Relaxed structures from a DFT study of a free-standing (001) film of 8 cation layers cut from monoclinic (P21/c) Hf0.5Zr0.5O2; Hf and Zr in alternate planes, with 2 H2O taken up on each face per 27 Å² cell

They can include metastable forms, forms that only their symmetry keeps from distorting, and reference structures, such as a clean host or a free molecule. Many lattices were held, and may come from another functional. Learned potentials proposed many of the starting structures, and made any amorphous part.

A film (8 H, 8 Hf, 36 O and 8 Zr atoms), relaxed in r2SCAN+rVV10:
60
Lattice="5.1087 0 0 0 5.2076 0 0 0 36.6" pbc="T T F"
O 2.28 1.175 6.981
H 2.687 2.061 7.038
H 4.282 4.016 6.993
H 1.313 1.296 7.071
O 3.851 3.769 7.817
O 4.699 1.19 8.12
H 0.609 5.141 8.388
O 1.245 4.416 8.652
Hf 3.098 0.247 8.963
Zr 0.072 2.752 9.347
O 1.874 1.787 9.613
O 3.622 3.969 10.352
O 4.113 1.276 10.618
O 0.807 3.417 11.311
Hf 2.549 2.393 11.565
Zr 4.781 4.978 11.996
O 1.413 0.836 12.243
O 3.186 3.86 12.97
O 3.687 1.342 13.191
O 0.391 4.377 13.931
Hf 2.142 0.213 14.168
Zr 4.349 2.809 14.596
O 0.988 1.758 14.85
O 2.763 3.939 15.575
O 3.267 1.248 15.785
O 5.07 3.412 16.54
Hf 1.715 2.378 16.771
Zr 3.926 4.983 17.198
O 0.566 0.826 17.449
O 2.339 3.855 18.178
O 2.844 1.339 18.383
O 4.647 4.384 19.141
Hf 1.293 0.208 19.371
Zr 3.506 2.81 19.797
O 0.144 1.76 20.05
O 1.918 3.937 20.776
O 2.421 1.247 20.986
O 4.228 3.415 21.738
Hf 0.872 2.381 21.974
Zr 3.079 4.98 22.4
O 4.824 0.835 22.659
O 1.498 3.857 23.372
O 1.998 1.338 23.593
O 3.805 4.374 24.343
Hf 0.443 0.214 24.573
Zr 2.672 2.801 25.006
O 4.406 1.757 25.277
O 1.071 3.911 25.946
O 1.561 1.215 26.212
O 3.347 3.405 26.969
Hf 0.037 2.439 27.209
Zr 2.108 4.941 27.627
O 3.98 0.819 27.937
H 4.604 0.088 28.203
O 0.509 4.005 28.455
O 1.346 1.473 28.737
H 2.567 3.111 29.54
H 3.933 3.885 29.5
H 0.908 1.27 29.569
O 2.968 3.997 29.619

A film (8 H, 8 Hf, 36 O and 8 Zr atoms), relaxed in r2SCAN+rVV10:
60
Lattice="5.1087 0 0 0 5.2076 0 0 0 36.6" pbc="T T F"
O 2.271 1.178 6.982
H 2.678 2.063 7.04
H 4.274 4.02 6.994
H 1.305 1.299 7.072
O 3.843 3.772 7.818
O 4.69 1.194 8.121
H 0.601 5.145 8.391
O 1.236 4.42 8.656
Hf 3.09 0.25 8.965
Zr 0.064 2.756 9.348
O 1.866 1.791 9.614
O 3.613 3.973 10.353
O 4.105 1.279 10.619
O 0.797 3.418 11.314
Hf 2.541 2.396 11.567
Zr 4.773 4.982 11.998
O 1.406 0.838 12.243
O 3.178 3.864 12.971
O 3.679 1.346 13.19
O 0.38 4.384 13.935
Hf 2.135 0.216 14.169
Zr 4.341 2.811 14.596
O 0.982 1.764 14.847
O 2.755 3.942 15.576
O 3.259 1.25 15.783
O 5.059 3.408 16.545
Hf 1.707 2.38 16.771
Zr 3.919 4.986 17.197
O 0.563 0.822 17.443
O 2.331 3.857 18.178
O 2.838 1.342 18.38
O 4.636 4.392 19.145
Hf 1.286 0.209 19.369
Zr 3.498 2.812 19.795
O 0.142 1.768 20.041
O 1.91 3.94 20.776
O 2.416 1.248 20.981
O 4.216 3.407 21.742
Hf 0.864 2.379 21.97
Zr 3.076 4.985 22.395
O 4.827 0.822 22.644
O 1.489 3.857 23.373
O 1.993 1.341 23.586
O 3.795 4.386 24.341
Hf 0.443 0.204 24.571
Zr 2.651 2.818 24.998
O 4.408 1.766 25.254
O 1.081 3.935 25.965
O 1.571 1.232 26.195
O 3.364 3.421 26.947
Hf 5.104 2.351 27.189
Zr 2.251 5.017 27.595
O 3.974 0.812 27.864
H 4.921 4.759 28.276
O 0.441 4.008 28.495
O 1.349 1.495 28.748
H 0.852 1.227 29.527
H 2.409 3.056 29.485
H 3.795 3.774 29.618
O 2.836 3.93 29.617

A film (8 H, 8 Hf, 36 O and 8 Zr atoms), relaxed in r2SCAN+rVV10:
60
Lattice="5.1087 0 0 0 5.2076 0 0 0 36.7" pbc="T T F"
O 2.378 1.23 7.039
H 1.416 1.369 7.023
H 2.79 2.115 7.147
H 4.304 4.02 7.079
O 3.825 3.731 7.863
O 4.747 1.156 8.133
H 0.285 0.415 8.356
O 1.234 4.401 8.764
Hf 2.977 0.181 9.041
Zr 0.12 2.851 9.421
O 1.848 1.759 9.691
O 3.612 3.955 10.421
O 4.099 1.256 10.655
O 0.807 3.418 11.38
Hf 2.565 2.379 11.625
Zr 4.776 4.995 12.052
O 1.414 0.835 12.305
O 3.188 3.862 13.029
O 3.691 1.346 13.245
O 0.386 4.391 13.996
Hf 2.141 0.215 14.229
Zr 4.352 2.818 14.653
O 0.992 1.769 14.904
O 2.764 3.945 15.634
O 3.268 1.254 15.84
O 5.069 3.415 16.601
Hf 1.716 2.386 16.828
Zr 3.928 4.992 17.255
O 0.57 0.829 17.502
O 2.339 3.864 18.236
O 2.846 1.349 18.437
O 4.645 4.399 19.202
Hf 1.294 0.218 19.427
Zr 3.505 2.82 19.853
O 0.148 1.775 20.101
O 1.918 3.949 20.834
O 2.422 1.258 21.038
O 4.223 3.419 21.799
Hf 0.871 2.389 22.027
Zr 3.083 4.995 22.451
O 4.833 0.834 22.703
O 1.496 3.869 23.429
O 1.999 1.352 23.643
O 3.802 4.396 24.397
Hf 0.449 0.215 24.628
Zr 2.657 2.83 25.055
O 4.413 1.776 25.312
O 1.088 3.947 26.021
O 1.577 1.244 26.253
O 3.37 3.434 27.005
Hf 0.002 2.363 27.247
Zr 2.258 5.029 27.652
O 3.98 0.825 27.923
H 4.927 4.772 28.334
O 0.448 4.021 28.552
O 1.355 1.508 28.805
H 2.414 3.068 29.544
H 0.858 1.239 29.585
H 3.801 3.786 29.677
O 2.841 3.942 29.675
